Relaxed structures: F-43m BN(110) on Fd-3m C(100)

2 cells of BN(110) on 3 of C(100), with [1-10] along [011]; the film is strained by +4.5% and −1.4% in the plane and −0.6% along its normal. The learned potential PET-MAD placed the film on the substrate, for up to three pairs of terminations. DFT then relaxed up to 6 Å on each side of the interface, with the rest of the substrate held and the rest of the film rigid, and the same atoms of each slab alone.

The interface (22 B, 48 C, 6 H and 22 N atoms), relaxed in r2SCAN+rVV10:
98
Lattice="2.5165 0 0 0 7.5494 0 0 0 43.2" pbc="T T F"
H 2.271 1.26 7.428
H 2.271 3.776 7.428
H 2.271 6.293 7.428
H 1.155 1.255 8.193
H 1.155 3.772 8.193
H 1.155 6.288 8.193
C 0.148 1.259 8.445
C 0.148 3.775 8.445
C 0.148 6.292 8.445
C 2.511 0.001 9.28
C 2.511 2.517 9.28
C 2.511 5.034 9.28
C 1.256 0 10.179
C 1.256 2.517 10.179
C 1.256 5.033 10.179
C 1.259 1.258 11.062
C 1.259 3.775 11.062
C 1.259 6.291 11.062
C 0 1.258 11.95
C 0 3.774 11.95
C 0 6.291 11.95
C 0 0 12.836
C 0 2.517 12.836
C 0 5.033 12.836
C 1.258 0 13.726
C 1.258 2.517 13.726
C 1.258 5.033 13.726
C 1.258 1.258 14.616
C 1.258 3.775 14.616
C 1.258 6.291 14.616
C 0 1.258 15.505
C 0 3.775 15.505
C 0 6.291 15.505
C 0 0 16.395
C 0 2.517 16.395
C 0 5.033 16.395
C 1.258 0 17.285
C 1.258 2.517 17.285
C 1.258 5.033 17.285
C 1.253 1.263 18.163
C 1.258 3.775 18.185
C 1.265 6.285 18.172
C 2.506 1.26 19.047
C 0 3.775 19.086
C 0.011 6.287 19.063
C 2.509 0.005 19.913
C 2.49 2.5 19.953
C 0.039 5.042 19.979
C 1.249 7.546 20.811
C 1.197 2.501 20.892
C 1.319 5.046 20.922
C 1.129 1.214 21.684
C 1.378 3.736 21.669
C 1.316 6.356 21.711
N 0.964 0.892 22.98
B 1.39 7.018 23.096
B 1.66 3.856 23.215
N 0.393 4.623 23.398
B 0.586 1.809 24.326
N 1.797 2.705 24.366
B 0.406 5.539 24.503
N 1.659 6.474 24.457
N 0.487 0.838 25.627
B 1.755 3.648 25.69
N 0.476 4.588 25.738
B 1.724 7.462 25.661
B 0.483 1.773 26.946
N 1.741 2.717 26.946
B 0.483 5.548 26.946
N 1.741 6.492 26.946
N 0.483 0.83 28.215
B 1.741 3.661 28.215
N 0.483 4.604 28.215
B 1.741 7.435 28.215
B 0.483 1.773 29.485
N 1.741 2.717 29.485
B 0.483 5.548 29.485
N 1.741 6.492 29.485
N 0.483 0.83 30.753
B 1.741 3.661 30.753
N 0.483 4.604 30.753
B 1.741 7.435 30.753
B 0.483 1.773 32.023
N 1.741 2.717 32.023
B 0.483 5.548 32.023
N 1.741 6.492 32.023
N 0.482 0.831 33.276
B 1.742 3.668 33.262
N 0.482 4.605 33.276
B 1.742 7.442 33.262
B 0.483 1.78 34.607
N 1.741 2.687 34.594
B 0.483 5.555 34.607
N 1.741 6.462 34.594
B 1.742 0.078 35.569
B 1.742 3.853 35.569
N 0.484 0.756 35.779
N 0.484 4.531 35.779

The strained slab of F-43m BN(110) alone (22 B and 22 N atoms), relaxed in r2SCAN+rVV10:
44
Lattice="2.5165 0 0 0 7.5494 0 0 0 25.6" pbc="T T F"
N 0.439 0.758 6.503
N 0.44 4.532 6.503
B 1.698 0.075 6.703
B 1.698 3.849 6.702
B 0.44 1.789 7.665
N 1.698 2.694 7.686
B 0.44 5.564 7.665
N 1.698 6.469 7.686
N 0.44 0.837 9.006
B 1.698 3.677 9.016
N 0.44 4.612 9.006
B 1.698 7.451 9.016
B 0.44 1.776 10.262
N 1.698 2.72 10.262
B 0.44 5.551 10.262
N 1.698 6.494 10.262
N 0.44 0.832 11.531
B 1.698 3.663 11.531
N 0.44 4.607 11.531
B 1.698 7.438 11.531
B 0.44 1.776 12.8
N 1.698 2.72 12.8
B 0.44 5.551 12.8
N 1.698 6.494 12.8
N 0.44 0.832 14.069
B 1.698 3.663 14.069
N 0.44 4.607 14.069
B 1.698 7.438 14.069
B 0.44 1.776 15.338
N 1.698 2.72 15.338
B 0.44 5.551 15.338
N 1.698 6.494 15.338
N 0.439 0.833 16.592
B 1.699 3.67 16.577
N 0.439 4.608 16.592
B 1.699 7.445 16.577
B 0.44 1.783 17.922
N 1.698 2.69 17.909
B 0.44 5.558 17.922
N 1.698 6.465 17.909
B 1.698 0.081 18.884
B 1.698 3.855 18.884
N 0.441 0.759 19.095
N 0.441 4.534 19.095
